Relaxed surfaces of Y2NiS (Cmcm)

Miller indices refer to the conventional cell with roughly a = 3.8 Å, b = 22.2 Å, c = 4.0 Å. A slab's termination, or an adsorbate's site, needn't be the most stable one. Unless it was free, the lattice is the bulk crystal's, which may come from another functional.

A (010) slab with H added as an adsorbate (HNi4S4Y8), relaxed in r2SCAN with the first 8 atoms held:
17
Lattice="3.8359 3.9372 0 -3.8359 3.9372 0 0 0 23.7669" pbc="T T F"
S -1.918 2.953 6.352
S 1.918 2.953 6.352
Y 0 0.984 6.561
Y 0 4.922 6.561
S 0 0.984 9.145
S 0 4.922 9.145
Y -1.918 2.953 9.329
Y 1.918 2.953 9.329
Y 0.042 0.981 11.903
Y -0.042 4.918 11.903
Ni 1.918 2.956 12.649
Ni -1.918 3.02 12.773
Ni 1.918 4.943 13.991
Ni -1.918 4.9 14.321
Y 0.06 2.947 14.853
Y -0.06 6.884 14.853
H -1.918 5.566 15.769

A (010) slab with H added as an adsorbate (HNi4S4Y8), relaxed in r2SCAN with the first 8 atoms held:
17
Lattice="3.8359 3.9372 0 -3.8359 3.9372 0 0 0 23.7669" pbc="T T F"
S -1.918 2.953 6.352
S 1.918 2.953 6.352
Y 0 0.984 6.561
Y 0 4.922 6.561
S 0 0.984 9.145
S 0 4.922 9.145
Y -1.918 2.953 9.329
Y 1.918 2.953 9.329
Y 0.04 0.984 11.902
Y -0.04 4.922 11.902
Ni 1.918 2.928 12.721
Ni -1.918 2.978 12.721
Ni 1.918 4.922 14.016
Ni -1.918 4.922 14.305
Y 0 2.953 14.864
Y 0 6.89 14.864
H -1.918 4.922 15.87

A (010) slab with CO added as an adsorbate (CNi4OS4Y8), relaxed in r2SCAN with the first 8 atoms held:
18
Lattice="3.8359 3.9372 0 -3.8359 3.9372 0 0 0 23.7669" pbc="T T F"
S -1.918 2.953 6.352
S 1.918 2.953 6.352
Y 0 0.984 6.561
Y 0 4.922 6.561
S 0 0.984 9.145
S 0 4.922 9.145
Y -1.918 2.953 9.329
Y 1.918 2.953 9.329
Y 0.029 0.975 11.917
Y -0.029 4.913 11.917
Ni 1.918 3.034 12.52
Ni -1.918 2.912 12.685
Ni -1.916 5.097 13.939
Ni 1.919 4.847 13.967
Y -0.122 2.892 15.011
Y 0.125 6.828 15.014
C -1.911 4.77 15.66
O -1.915 3.637 16.35

A (010) slab with CO added as an adsorbate (CNi4OS4Y8), relaxed in r2SCAN with the first 8 atoms held:
18
Lattice="3.8359 3.9372 0 -3.8359 3.9372 0 0 0 23.7669" pbc="T T F"
S -1.918 2.953 6.352
S 1.918 2.953 6.352
Y 0 0.984 6.561
Y 0 4.922 6.561
S 0 0.984 9.145
S 0 4.922 9.145
Y -1.918 2.953 9.329
Y 1.918 2.953 9.329
Y -0.018 0.977 11.885
Y 0.019 4.915 11.906
Ni -1.899 2.909 12.715
Ni 1.937 2.979 12.708
Ni -1.943 4.914 13.888
Ni 1.985 4.912 14.053
Y 0.061 3.019 15.105
Y 0.057 6.806 15.102
C -1.94 4.923 15.667
O -0.73 4.913 16.268

A (010) slab with CO added as an adsorbate (CNi4OS4Y8), relaxed in r2SCAN with the first 8 atoms held:
18
Lattice="3.8359 3.9372 0 -3.8359 3.9372 0 0 0 23.7669" pbc="T T F"
S -1.918 2.953 6.352
S 1.918 2.953 6.352
Y 0 0.984 6.561
Y 0 4.922 6.561
S 0 0.984 9.145
S 0 4.922 9.145
Y -1.918 2.953 9.329
Y 1.918 2.953 9.329
Y 0.049 0.964 11.905
Y -0.049 4.901 11.905
Ni 1.918 2.904 12.721
Ni -1.918 2.956 12.717
Ni 1.918 4.898 13.986
Ni -1.918 4.889 14.324
Y 0.002 2.927 14.834
Y -0.002 6.865 14.834
C -1.918 4.925 16.044
O -1.918 4.996 17.236
